Relaxed structures from a DFT study of an O vacancy in amorphous In-Ga oxide (In:Ga = 1:5)

They can include metastable forms and reference structures, such as a clean host or a free molecule. Learned potentials proposed many of the starting structures, and made any amorphous part.

A periodic cell (Ga60In12O107, charge +2), relaxed in r2SCAN:
179
Lattice="13.0567 0 0 0 13.0567 0 0 0 13.0567" pbc="T T T"
Ga 11.382 1.158 0.106
O 5.212 10.631 0.059
O 12.412 10.354 0.256
O 12.642 2.479 0.351
Ga 9.553 5.271 0.367
O 1.752 0.423 0.545
O 6.117 5.59 0.539
In 7.181 10.576 0.742
Ga 12.17 4.183 0.78
O 12.829 7.512 0.814
O 4.607 0.425 0.888
Ga 6.351 1.288 0.9
O 9.896 8.69 0.922
Ga 2.305 4.042 1.212
O 3.36 5.506 1.26
O 0.637 4.89 1.46
Ga 2.891 8.903 1.506
O 10.809 0.382 1.641
Ga 9.704 11.921 1.584
Ga 3.026 0.978 1.729
O 4.463 7.935 1.66
O 2.057 10.517 1.708
O 10.651 4.462 1.78
O 8.66 6.205 1.869
In 11.636 9.24 1.897
Ga 6.851 5.515 2.205
Ga 0.494 6.633 2.241
O 7.972 11.984 2.224
O 2.992 2.715 2.276
Ga 8.829 8.002 2.281
O 7.327 9.098 2.295
O 6.793 1.517 2.63
O 2.037 7.616 2.573
O 10.85 11.071 2.712
Ga 3.34 6.343 2.907
Ga 5.745 8.375 2.931
O 7.686 4.058 2.988
Ga 11.712 12.752 3.24
Ga 1.119 10.54 3.326
O 0.383 12.187 3.339
O 2.744 0.267 3.424
O 5.133 4.486 3.363
O 13.046 9.05 3.394
In 9.639 4.46 3.546
O 6.437 6.764 3.493
O 10.214 8.248 3.465
Ga 7.193 12.955 3.536
O 2.298 4.875 3.596
O 12.599 1.489 3.692
O 5.555 12.159 3.729
Ga 6.328 3.013 3.758
O 12.971 6.279 3.931
O 4.702 9.409 4.012
Ga 3.479 3.442 4.07
Ga 1.158 0.818 4.302
Ga 4.307 0.311 4.39
O 4.768 2.057 4.424
O 3.941 6.962 4.549
Ga 0.781 4.604 4.642
O 10.701 0.097 4.745
O 9.732 2.697 4.705
O 2.217 10.23 4.713
Ga 5.312 5.727 4.884
Ga 11.431 2.012 5.025
O 1.874 2.653 4.961
O 12.14 3.899 5.015
Ga 12.948 7.91 4.961
Ga 10.102 9.109 5.044
Ga 3.177 8.62 5.142
Ga 5.087 10.797 5.13
O 7.716 0.546 5.174
O 9.788 5.493 5.364
O 6.866 3.2 5.581
O 9.221 10.614 5.559
Ga 8.389 2.186 5.828
O 4.251 4.366 5.765
O 11.811 9.229 5.751
O 1.583 7.813 5.86
O 4.195 12.341 5.892
O 6.683 10.823 6.022
O 1.018 13.05 5.974
O 6.599 6.207 6.096
O 8.831 8.159 6.073
Ga 10.046 12.161 6.097
Ga 8.463 6.359 6.24
Ga 11.401 5.082 6.297
O 1.465 4.838 6.433
O 12.342 6.66 6.476
O 3.919 9.73 6.494
In 2.302 11.39 6.488
Ga 5.282 3.14 6.728
O 11.515 1.514 6.849
Ga 2.221 3.155 6.791
Ga 7.895 9.632 6.788
In 6.843 12.681 6.912
Ga 1.055 6.502 7.056
O 3.723 2.242 7.272
Ga 0.074 0.699 7.38
Ga 12.138 10.072 7.376
O 8.873 12.841 7.424
O 11.125 11.596 7.539
O 8.861 2.549 7.634
O 6.176 1.419 7.737
O 6.489 8.701 7.681
O 0.854 10.29 7.668
O 0.924 2.335 7.815
Ga 6.44 6.87 7.849
O 11.269 4.302 7.906
O 8.195 6.144 8.059
Ga 10.704 2.62 8.193
O 6.024 3.934 8.309
O 2.864 12.272 8.348
In 4.784 9.76 8.355
O 8.806 10.188 8.414
O 5.601 11.865 8.438
In 4.209 0.701 8.631
Ga 7.299 2.632 8.656
O 11.398 8.855 8.652
O 5.043 6.575 8.911
O 0.898 6.736 8.884
Ga 9.531 11.882 8.853
O 0.237 12.835 8.935
Ga 9.663 8.944 9.421
Ga 0.437 2.637 9.541
O 2.784 4.257 9.484
Ga 12.354 7.508 9.481
In 1.611 11.114 9.494
O 11.743 1.893 9.634
O 3.12 9.623 9.619
Ga 5.286 4.976 9.715
O 10.964 6.402 9.888
Ga 1.615 5.479 10.105
In 8.785 5.864 10.05
O 8.217 7.943 10.058
Ga 6.347 11.667 10.106
O 4.575 2.066 10.248
O 9.797 3.875 10.166
O 8.036 12.245 10.169
O 0.109 4.319 10.267
O 5.829 9.929 10.305
Ga 12.13 13.037 10.302
O 7.571 2.118 10.404
O 10.476 12.278 10.389
Ga 11.418 4.746 10.561
O 1.66 1.851 10.661
O 6.97 4.995 10.652
O 0.125 11.135 10.931
Ga 3.237 3.174 10.966
Ga 6.69 8.44 11.008
O 5.208 12.78 11.048
O 12.964 8.279 11.077
O 10.331 9.331 11.129
Ga 6.031 1.439 11.296
O 4.565 4.609 11.424
Ga 8.995 2.822 11.45
In 3.898 9.527 11.533
O 5.078 7.772 11.554
Ga 12.041 9.853 11.575
O 1.97 6.183 11.742
Ga 8.904 12.758 11.728
O 2.855 11.43 11.913
O 12.659 0.355 12.062
O 9.856 1.328 12.113
O 9.149 6.513 12.112
Ga 6.547 4.336 12.347
Ga 9.295 8.319 12.31
Ga 1.067 1.713 12.428
O 11.221 4.802 12.405
Ga 0.948 7.549 12.422
O 7.614 9.046 12.448
O 7.224 0.397 12.595
Ga 4.38 12.191 12.636
O 2.355 3.127 12.673
In 4.234 6.345 12.707
O 5.869 2.632 12.769
O 8.392 3.88 12.828
O 2.472 8.569 12.791
O 9.12 11.422 12.981
In 1.069 11.537 13.035

A periodic cell (Ga60In12O107, charge +2), relaxed in HSE06:
179
Lattice="13.0567 0 0 0 13.0567 0 0 0 13.0567" pbc="T T T"
Ga 11.376 1.141 0.112
O 5.283 10.629 0.09
O 12.433 10.337 0.285
O 12.624 2.462 0.371
Ga 9.562 5.287 0.394
O 1.723 0.396 0.541
O 6.077 5.561 0.534
Ga 12.155 4.154 0.824
O 12.836 7.494 0.813
In 7.218 10.556 0.772
O 4.611 0.448 0.891
Ga 6.339 1.321 0.891
O 9.914 8.668 0.932
Ga 2.305 4.041 1.185
O 3.343 5.521 1.205
O 0.634 4.869 1.457
Ga 2.882 8.888 1.505
Ga 9.704 11.935 1.59
O 10.806 0.386 1.652
Ga 3.005 0.979 1.703
O 4.443 7.926 1.726
O 2.071 10.505 1.731
O 10.652 4.493 1.827
O 8.623 6.209 1.851
In 11.636 9.244 1.908
O 2.994 2.717 2.244
Ga 6.821 5.517 2.207
Ga 0.496 6.61 2.231
O 7.98 11.975 2.24
Ga 8.832 7.993 2.283
O 7.332 9.085 2.309
O 6.799 1.524 2.618
O 2.021 7.603 2.553
O 10.853 11.076 2.7
Ga 3.36 6.367 2.861
O 7.674 4.061 2.977
Ga 5.747 8.383 2.955
Ga 11.715 12.74 3.248
O 5.141 4.49 3.345
Ga 1.126 10.529 3.336
O 2.741 0.278 3.405
O 13.041 9.053 3.401
O 0.379 12.168 3.382
O 6.425 6.761 3.495
O 10.2 8.248 3.474
Ga 7.19 12.965 3.525
In 9.608 4.439 3.556
O 2.319 4.883 3.57
O 12.605 1.471 3.694
O 5.562 12.167 3.748
Ga 6.324 3.013 3.753
O 12.989 6.278 3.927
Ga 3.484 3.444 4.037
O 4.735 9.405 4.064
Ga 1.159 0.797 4.301
Ga 4.298 0.312 4.373
O 4.765 2.056 4.393
O 3.931 6.964 4.535
Ga 0.803 4.617 4.626
O 10.702 0.087 4.748
O 9.747 2.693 4.709
O 2.226 10.216 4.719
O 1.893 2.653 4.938
Ga 5.302 5.738 4.873
Ga 11.449 2.011 5.017
O 12.164 3.898 4.999
Ga 12.963 7.909 4.956
Ga 10.092 9.082 5.063
O 7.722 0.534 5.168
Ga 3.191 8.619 5.161
Ga 5.089 10.811 5.151
O 9.766 5.494 5.351
O 6.877 3.176 5.571
O 9.205 10.589 5.558
O 4.28 4.364 5.746
Ga 8.402 2.164 5.818
O 11.802 9.205 5.756
O 1.59 7.811 5.868
O 4.173 12.346 5.876
O 1.035 0 5.983
O 6.594 6.211 6.089
O 8.825 8.148 6.104
O 6.672 10.826 6.064
Ga 10.034 12.137 6.08
Ga 11.402 5.092 6.246
Ga 8.457 6.35 6.262
O 1.488 4.837 6.414
O 12.355 6.653 6.449
O 3.912 9.743 6.514
In 2.296 11.387 6.48
Ga 5.304 3.155 6.722
O 11.548 1.517 6.832
Ga 2.227 3.141 6.756
Ga 7.896 9.63 6.808
In 6.855 12.678 6.915
Ga 1.055 6.491 7.046
O 3.745 2.268 7.269
Ga 0.099 0.698 7.399
Ga 12.131 10.06 7.372
O 8.87 12.824 7.412
O 11.098 11.563 7.518
O 8.893 2.519 7.62
O 6.188 1.406 7.724
O 6.47 8.714 7.698
O 0.843 10.304 7.655
O 0.94 2.326 7.79
Ga 6.411 6.89 7.827
O 11.231 4.342 7.856
Ga 10.757 2.647 8.14
O 8.154 6.152 8.078
O 6.076 3.903 8.313
O 2.825 12.306 8.333
In 4.783 9.796 8.363
O 8.812 10.185 8.428
O 5.588 11.887 8.454
In 4.203 0.7 8.593
Ga 7.338 2.587 8.633
O 11.397 8.848 8.658
Ga 9.545 11.883 8.841
O 5.034 6.515 8.884
O 0.877 6.728 8.874
O 0.155 12.793 8.937
Ga 9.674 8.959 9.447
Ga 0.592 2.797 9.517
O 2.428 4.055 9.47
Ga 12.333 7.493 9.484
In 1.583 11.133 9.469
O 11.811 2.009 9.589
O 3.133 9.672 9.617
Ga 5.397 4.961 9.71
O 10.933 6.408 9.898
Ga 1.551 5.491 10.127
In 8.775 5.891 10.054
O 8.224 7.964 10.087
Ga 6.347 11.676 10.117
O 4.549 2.03 10.226
O 9.763 3.912 10.198
O 8.041 12.233 10.172
Ga 12.065 0.205 10.252
O 0.035 4.377 10.343
O 5.831 9.939 10.318
O 7.565 2.137 10.399
O 10.479 12.361 10.351
Ga 11.363 4.77 10.63
O 1.621 1.79 10.668
O 6.979 5.013 10.722
Ga 3.192 3.118 10.936
Ga 6.696 8.47 11.046
O 0.284 11.032 11.029
O 12.935 8.225 11.093
O 10.36 9.348 11.145
O 5.249 12.786 11.088
Ga 6.023 1.458 11.284
O 4.439 4.603 11.263
Ga 8.993 2.818 11.453
In 3.89 9.528 11.527
O 5.081 7.783 11.58
Ga 12.086 9.84 11.601
O 2.006 6.223 11.713
Ga 8.897 12.774 11.722
O 12.616 0.37 12.023
O 2.942 11.412 11.98
O 9.865 1.336 12.101
O 9.161 6.51 12.119
Ga 9.322 8.316 12.313
Ga 1.035 1.682 12.423
Ga 6.638 4.322 12.406
Ga 0.955 7.555 12.431
O 11.2 4.8 12.466
O 7.646 9.041 12.472
O 7.248 0.474 12.592
In 4.209 6.268 12.602
O 5.85 2.666 12.746
O 2.327 3.107 12.654
Ga 4.452 12.176 12.674
O 2.455 8.602 12.789
O 8.427 3.861 12.864
In 1.129 11.475 13.034
O 9.111 11.454 12.988

A periodic cell (Ga60In12O107, charge +2), relaxed in r2SCAN:
179
Lattice="13.0567 0 0 0 13.0567 0 0 0 13.0567" pbc="T T T"
O 9.372 11.315 0.001
In 1.092 11.529 0
Ga 11.365 1.127 0.147
O 5.167 10.583 0.098
O 12.599 2.485 0.341
O 12.464 10.314 0.279
Ga 9.56 5.296 0.387
O 1.741 0.423 0.592
O 6.109 5.503 0.559
In 7.206 10.728 0.72
Ga 12.169 4.194 0.793
O 12.857 7.484 0.834
O 4.595 0.405 0.907
Ga 6.401 1.094 0.908
O 9.959 8.599 0.938
Ga 2.316 4.035 1.244
O 3.356 5.51 1.25
O 0.644 4.865 1.49
Ga 2.912 8.9 1.521
O 10.852 0.371 1.711
O 4.466 7.9 1.714
O 2.088 10.52 1.729
Ga 9.79 11.874 1.679
Ga 3.034 0.973 1.759
O 10.664 4.493 1.802
O 8.648 6.204 1.885
In 11.668 9.208 1.918
Ga 6.849 5.499 2.232
O 7.336 9.116 2.228
O 3.025 2.714 2.297
Ga 0.527 6.614 2.263
Ga 8.825 8.01 2.287
O 8.095 11.876 2.383
O 6.83 1.466 2.632
O 2.053 7.617 2.59
O 10.964 11.043 2.788
Ga 3.39 6.37 2.893
Ga 5.786 8.403 2.922
O 7.716 4.033 2.978
Ga 1.144 10.527 3.343
Ga 11.776 12.749 3.297
O 5.181 4.495 3.361
O 0.019 9.036 3.419
O 0.445 12.189 3.405
O 2.789 0.272 3.461
O 6.463 6.781 3.503
O 10.2 8.256 3.488
In 9.651 4.472 3.564
O 2.333 4.886 3.595
Ga 7.268 12.935 3.58
O 12.647 1.487 3.732
Ga 6.363 2.99 3.74
O 5.61 12.162 3.775
O 12.995 6.272 3.953
O 4.752 9.407 4.043
Ga 3.513 3.457 4.084
Ga 1.207 0.821 4.344
Ga 4.356 0.315 4.416
O 4.807 2.066 4.433
O 3.957 6.956 4.568
O 9.774 2.704 4.716
Ga 0.817 4.611 4.655
O 2.255 10.213 4.721
O 10.743 0.097 4.788
Ga 5.347 5.744 4.89
O 1.905 2.667 4.978
O 12.18 3.897 5.048
Ga 12.97 7.906 4.981
Ga 11.471 2.019 5.052
Ga 10.111 9.122 5.063
O 7.781 0.539 5.215
Ga 3.213 8.608 5.16
Ga 5.116 10.8 5.161
O 9.802 5.484 5.397
O 6.903 3.203 5.57
O 9.24 10.623 5.609
Ga 8.426 2.198 5.83
O 4.292 4.377 5.761
O 11.824 9.223 5.766
O 1.605 7.817 5.884
O 4.218 12.353 5.926
O 1.069 0.001 6.02
O 6.617 6.217 6.122
O 8.852 8.161 6.11
O 6.698 10.817 6.078
Ga 10.081 12.166 6.142
Ga 11.423 5.074 6.322
Ga 8.482 6.36 6.275
O 1.5 4.848 6.449
O 12.36 6.656 6.494
O 3.944 9.73 6.516
In 2.308 11.359 6.495
Ga 5.318 3.142 6.71
Ga 2.229 3.162 6.812
Ga 7.909 9.619 6.832
O 11.547 1.511 6.876
In 6.91 12.67 6.946
Ga 1.073 6.508 7.075
O 3.746 2.246 7.239
Ga 0.098 0.691 7.415
Ga 12.15 10.049 7.397
O 8.92 12.843 7.49
O 8.887 2.543 7.644
O 11.161 11.587 7.579
O 6.198 1.412 7.719
O 6.488 8.7 7.726
O 0.866 10.268 7.69
O 0.951 2.331 7.849
O 11.29 4.29 7.932
Ga 6.444 6.867 7.883
O 8.199 6.132 8.091
Ga 10.724 2.606 8.217
O 6.05 3.9 8.318
In 4.792 9.797 8.386
O 8.822 10.181 8.447
O 2.92 12.178 8.362
In 4.213 0.661 8.515
O 5.65 11.894 8.492
Ga 7.33 2.604 8.655
O 11.397 8.833 8.661
O 0.892 6.739 8.902
Ga 9.573 11.858 8.902
O 5.066 6.526 8.957
O 0.296 12.832 8.968
Ga 9.665 8.915 9.44
O 2.757 4.257 9.488
Ga 12.345 7.497 9.507
In 1.632 11.072 9.522
Ga 0.417 2.641 9.562
O 11.747 1.866 9.656
Ga 5.316 4.92 9.735
O 3.134 9.579 9.651
O 10.947 6.393 9.905
Ga 1.605 5.488 10.115
In 8.773 5.854 10.088
O 8.202 7.935 10.071
O 4.471 2.045 10.167
O 9.799 3.839 10.193
Ga 6.388 11.68 10.166
O 0.1 4.323 10.295
O 5.821 9.952 10.341
O 8.095 12.187 10.257
Ga 12.183 12.984 10.339
O 7.555 2.036 10.412
O 10.529 12.233 10.43
Ga 11.407 4.742 10.587
O 1.622 1.855 10.699
O 6.994 4.898 10.674
O 0.127 11.124 10.942
Ga 3.164 3.158 10.958
Ga 6.708 8.475 11.047
O 12.974 8.265 11.097
O 10.353 9.298 11.136
O 5.29 12.816 11.135
Ga 5.902 1.514 11.177
O 4.586 4.503 11.436
Ga 8.995 2.769 11.462
O 5.119 7.756 11.601
In 3.914 9.509 11.567
Ga 12.048 9.841 11.605
O 2.005 6.186 11.746
Ga 8.979 12.621 11.827
O 2.858 11.45 11.894
O 12.657 0.331 12.11
O 9.094 6.529 12.137
O 9.799 1.268 12.185
Ga 9.295 8.343 12.337
Ga 6.61 4.267 12.389
O 11.229 4.856 12.428
Ga 0.968 7.543 12.442
O 7.657 9.171 12.429
Ga 1.045 1.708 12.472
O 6.066 2.466 12.744
O 2.351 3.112 12.703
In 4.255 6.275 12.675
Ga 4.384 12.162 12.667
O 8.445 3.861 12.842
O 2.471 8.584 12.81
O 7.277 12.92 12.929

A periodic cell (Ga60In12O107, charge +2), relaxed in HSE06:
179
Lattice="13.0567 0 0 0 13.0567 0 0 0 13.0567" pbc="T T T"
O 9.374 11.332 0.004
O 5.233 10.583 0.115
Ga 11.356 1.115 0.155
O 12.481 10.304 0.303
O 12.578 2.476 0.363
Ga 9.57 5.318 0.418
O 1.715 0.404 0.58
O 6.076 5.468 0.558
In 7.238 10.724 0.736
Ga 12.155 4.173 0.841
O 12.87 7.474 0.829
O 4.6 0.424 0.911
Ga 6.402 1.107 0.904
O 9.979 8.573 0.946
Ga 2.319 4.041 1.222
O 3.35 5.526 1.205
O 0.643 4.851 1.491
Ga 2.905 8.89 1.514
O 10.851 0.37 1.72
Ga 3.014 0.977 1.731
O 2.099 10.511 1.744
Ga 9.792 11.883 1.681
O 4.456 7.911 1.751
O 10.663 4.522 1.851
O 8.611 6.213 1.867
In 11.67 9.213 1.924
Ga 6.825 5.5 2.239
O 7.34 9.113 2.238
O 3.028 2.718 2.266
Ga 0.53 6.6 2.252
Ga 8.825 8.009 2.285
O 8.104 11.872 2.391
O 6.839 1.47 2.627
O 2.045 7.606 2.567
O 10.966 11.044 2.776
Ga 3.399 6.384 2.861
Ga 5.788 8.415 2.933
O 7.709 4.039 2.98
O 5.192 4.495 3.348
Ga 1.153 10.518 3.349
Ga 11.778 12.734 3.305
O 2.785 0.284 3.438
O 0.017 9.038 3.42
O 0.443 12.17 3.441
O 6.444 6.782 3.499
O 10.182 8.256 3.495
In 9.629 4.443 3.582
O 2.352 4.887 3.574
Ga 7.268 12.937 3.573
O 12.651 1.467 3.734
Ga 6.361 2.986 3.741
O 5.617 12.165 3.789
O 13.017 6.272 3.946
Ga 3.518 3.453 4.056
O 4.781 9.4 4.086
Ga 1.208 0.802 4.341
Ga 4.349 0.312 4.395
O 4.803 2.062 4.402
Ga 0.835 4.619 4.639
O 3.946 6.958 4.554
O 9.784 2.692 4.726
O 2.263 10.201 4.726
O 10.744 0.08 4.792
Ga 5.337 5.754 4.879
Ga 11.485 2.012 5.045
O 1.921 2.665 4.956
O 12.196 3.895 5.029
Ga 12.985 7.904 4.975
Ga 10.101 9.091 5.082
O 7.783 0.521 5.214
Ga 3.224 8.608 5.176
Ga 5.117 10.809 5.177
O 9.781 5.479 5.391
O 6.911 3.171 5.569
O 9.222 10.594 5.607
O 4.316 4.375 5.745
Ga 8.436 2.168 5.829
O 11.817 9.199 5.768
O 1.611 7.814 5.891
O 4.201 12.354 5.907
O 1.084 0.005 6.023
O 6.613 6.216 6.115
O 8.85 8.145 6.145
O 6.686 10.814 6.117
Ga 10.066 12.137 6.126
Ga 11.426 5.08 6.277
Ga 8.475 6.347 6.298
O 1.516 4.845 6.43
O 12.371 6.647 6.466
O 3.938 9.741 6.534
In 2.306 11.357 6.487
Ga 5.337 3.158 6.709
Ga 2.234 3.149 6.779
O 11.576 1.51 6.861
Ga 7.909 9.613 6.85
In 6.914 12.662 6.952
Ga 1.07 6.496 7.064
O 3.767 2.27 7.238
Ga 0.124 0.69 7.427
Ga 12.145 10.037 7.391
O 8.914 12.821 7.478
O 8.916 2.512 7.638
O 11.133 11.552 7.558
O 6.208 1.391 7.719
O 6.473 8.703 7.741
O 0.857 10.28 7.676
O 0.962 2.323 7.82
O 11.265 4.32 7.886
Ga 6.415 6.877 7.863
O 8.159 6.13 8.111
Ga 10.774 2.628 8.169
O 6.096 3.867 8.329
O 2.87 12.227 8.344
In 4.796 9.82 8.391
In 4.205 0.664 8.486
O 8.824 10.175 8.46
O 5.631 11.906 8.505
Ga 7.363 2.557 8.639
O 11.395 8.824 8.661
O 5.051 6.465 8.926
O 0.869 6.731 8.89
Ga 9.586 11.855 8.891
O 0.215 12.792 8.964
Ga 0.547 2.792 9.533
O 2.426 4.08 9.471
Ga 12.326 7.486 9.51
Ga 9.676 8.927 9.462
In 1.605 11.092 9.496
O 11.809 1.968 9.619
O 3.151 9.634 9.649
Ga 5.41 4.907 9.735
O 10.917 6.403 9.919
Ga 1.542 5.502 10.137
In 8.761 5.879 10.094
O 8.209 7.953 10.097
O 4.441 2.02 10.152
O 9.773 3.876 10.229
Ga 6.389 11.692 10.171
Ga 12.116 0.147 10.289
O 8.1 12.178 10.257
O 7.549 2.052 10.416
O 0.027 4.38 10.363
O 5.831 9.963 10.353
O 10.537 12.299 10.397
O 1.579 1.814 10.704
Ga 11.356 4.774 10.662
O 6.998 4.912 10.744
Ga 3.118 3.118 10.936
O 0.267 11.05 11.031
O 12.953 8.224 11.105
Ga 6.716 8.501 11.081
O 10.382 9.315 11.148
Ga 5.886 1.542 11.162
O 5.332 12.834 11.164
O 4.468 4.511 11.299
Ga 8.998 2.766 11.465
O 5.122 7.764 11.616
In 3.916 9.52 11.562
Ga 12.091 9.838 11.622
O 2.035 6.224 11.718
Ga 8.975 12.627 11.823
O 2.94 11.441 11.948
O 12.613 0.358 12.072
O 9.102 6.528 12.143
O 9.8 1.272 12.178
Ga 9.323 8.342 12.339
Ga 0.977 7.556 12.444
Ga 1.011 1.689 12.467
Ga 6.7 4.253 12.451
O 11.217 4.875 12.494
O 7.688 9.166 12.452
In 4.242 6.22 12.592
O 6.066 2.485 12.732
O 2.32 3.104 12.688
Ga 4.452 12.156 12.696
O 2.459 8.621 12.801
O 8.489 3.841 12.88
In 1.145 11.478 13.042
O 7.301 12.939 12.954

A periodic cell (Ga60In12O107, charge +2), relaxed in r2SCAN:
179
Lattice="13.0567 0 0 0 13.0567 0 0 0 13.0567" pbc="T T T"
Ga 11.387 1.096 0.074
O 5.146 10.618 0.058
O 12.478 10.287 0.224
O 12.621 2.448 0.3
Ga 9.586 5.266 0.381
In 1.034 11.596 0.404
O 6.065 5.544 0.544
O 1.816 0.484 0.57
In 7.126 10.567 0.746
Ga 12.184 4.151 0.792
O 4.582 0.401 0.917
Ga 6.304 1.279 0.886
O 12.88 7.445 0.851
O 9.911 8.652 0.926
Ga 2.333 4.018 1.203
O 3.317 5.525 1.222
O 0.652 4.816 1.505
Ga 2.981 8.778 1.516
O 10.808 0.346 1.628
Ga 9.646 11.921 1.601
Ga 3.045 1.026 1.793
O 10.667 4.451 1.794
O 4.535 7.823 1.774
O 2.273 10.414 1.757
O 8.656 6.2 1.859
In 11.638 9.24 1.897
Ga 6.839 5.541 2.206
O 7.899 12.017 2.203
O 3.045 2.755 2.328
Ga 0.552 6.571 2.289
Ga 8.836 7.997 2.298
O 7.341 9.114 2.318
O 6.722 1.533 2.623
O 2.075 7.589 2.638
O 0.314 11.918 2.576
O 10.756 11.02 2.72
O 7.673 4.051 2.944
Ga 3.432 6.337 2.907
Ga 5.787 8.381 3.019
Ga 11.792 12.669 3.152
Ga 1.173 10.46 3.27
O 5.14 4.549 3.387
O 13.048 9.017 3.388
O 2.679 0.303 3.49
In 9.618 4.442 3.534
O 6.527 6.776 3.544
O 10.222 8.223 3.483
Ga 7.144 12.978 3.532
O 2.349 4.936 3.647
O 12.696 1.347 3.683
Ga 6.315 3.04 3.744
O 5.503 12.197 3.76
O 12.994 6.233 3.97
O 4.702 9.443 4.032
Ga 3.5 3.525 4.178
Ga 4.275 0.349 4.44
Ga 1.29 1.136 4.456
O 4.762 2.096 4.494
O 9.765 2.643 4.649
O 3.997 6.997 4.582
O 10.816 0.011 4.71
Ga 0.865 4.543 4.733
O 2.192 10.269 4.724
Ga 5.363 5.771 4.93
Ga 12.928 7.886 4.946
Ga 11.461 1.94 4.972
O 1.885 2.799 5.011
O 12.195 3.828 5.032
Ga 10.112 9.115 5.047
Ga 3.173 8.631 5.142
O 7.735 0.54 5.154
Ga 5.062 10.829 5.16
O 9.796 5.448 5.359
O 6.9 3.217 5.549
O 9.233 10.619 5.578
Ga 8.409 2.183 5.789
O 4.32 4.424 5.82
O 11.821 9.236 5.756
O 1.003 0.006 5.922
O 1.565 7.859 5.862
O 4.174 12.378 5.941
O 6.683 10.837 6.009
O 6.658 6.224 6.129
O 8.848 8.164 6.086
Ga 10.097 12.155 6.099
Ga 11.425 5.036 6.274
Ga 8.518 6.357 6.261
O 1.521 4.908 6.528
O 12.317 6.649 6.465
O 3.897 9.754 6.506
In 2.272 11.398 6.505
Ga 5.316 3.126 6.711
O 11.514 1.475 6.811
Ga 7.901 9.644 6.781
In 6.872 12.676 6.911
Ga 1.024 6.573 7.062
O 3.718 2.288 7.292
Ga 0.097 0.724 7.356
Ga 2.31 3.451 7.375
Ga 12.13 10.053 7.407
O 8.894 12.843 7.407
O 8.863 2.526 7.6
O 11.133 11.59 7.576
O 6.18 1.426 7.682
O 6.478 8.738 7.672
O 0.84 10.325 7.689
O 0.872 2.381 7.835
O 11.229 4.283 7.888
Ga 6.49 6.914 7.861
O 8.237 6.174 8.086
Ga 10.702 2.585 8.151
O 6.074 3.923 8.306
In 4.761 9.772 8.372
O 8.79 10.187 8.424
O 5.593 11.885 8.445
O 2.849 12.257 8.364
In 4.213 0.678 8.566
Ga 7.322 2.599 8.642
O 11.363 8.818 8.649
O 5.104 6.579 8.924
O 0.854 6.74 8.891
Ga 9.495 11.882 8.855
O 0.291 12.984 8.974
O 2.619 4.165 9.237
Ga 9.637 8.939 9.435
Ga 12.32 7.502 9.517
In 1.595 11.131 9.541
O 11.613 1.857 9.643
Ga 0.31 2.49 9.572
Ga 5.379 4.976 9.705
O 3.101 9.644 9.655
O 10.957 6.373 9.918
Ga 1.515 5.402 10.032
In 8.781 5.863 10.079
O 8.185 7.94 10.074
Ga 6.279 11.672 10.145
O 4.557 2.041 10.195
O 9.755 3.888 10.196
O 7.967 12.254 10.164
O 0.057 4.225 10.259
O 5.793 9.923 10.317
Ga 12.124 12.841 10.314
O 7.55 2.108 10.401
O 10.386 12.297 10.403
Ga 11.394 4.712 10.58
O 12.898 11.06 10.611
O 1.654 1.854 10.657
O 6.96 4.985 10.731
Ga 3.189 3.131 10.882
Ga 6.659 8.433 11.023
O 12.984 8.239 11.105
O 10.32 9.282 11.144
O 5.117 12.761 11.093
O 4.383 4.609 11.235
Ga 5.988 1.429 11.285
Ga 8.999 2.777 11.446
O 5.061 7.755 11.57
In 3.854 9.508 11.573
Ga 12.045 9.8 11.573
O 1.911 6.076 11.665
Ga 8.866 12.739 11.72
O 2.687 11.373 12.022
O 12.69 0.269 12.07
O 9.832 1.294 12.139
O 9.121 6.493 12.132
Ga 9.267 8.304 12.327
Ga 1.077 1.697 12.428
Ga 6.652 4.302 12.427
O 11.242 4.814 12.427
Ga 0.951 7.454 12.434
O 7.584 9.03 12.472
O 7.185 0.414 12.572
In 4.156 6.266 12.601
O 5.831 2.647 12.747
O 2.369 3.113 12.655
Ga 4.251 12.169 12.667
O 2.571 8.34 12.818
O 8.443 3.835 12.862
O 9.063 11.414 12.992
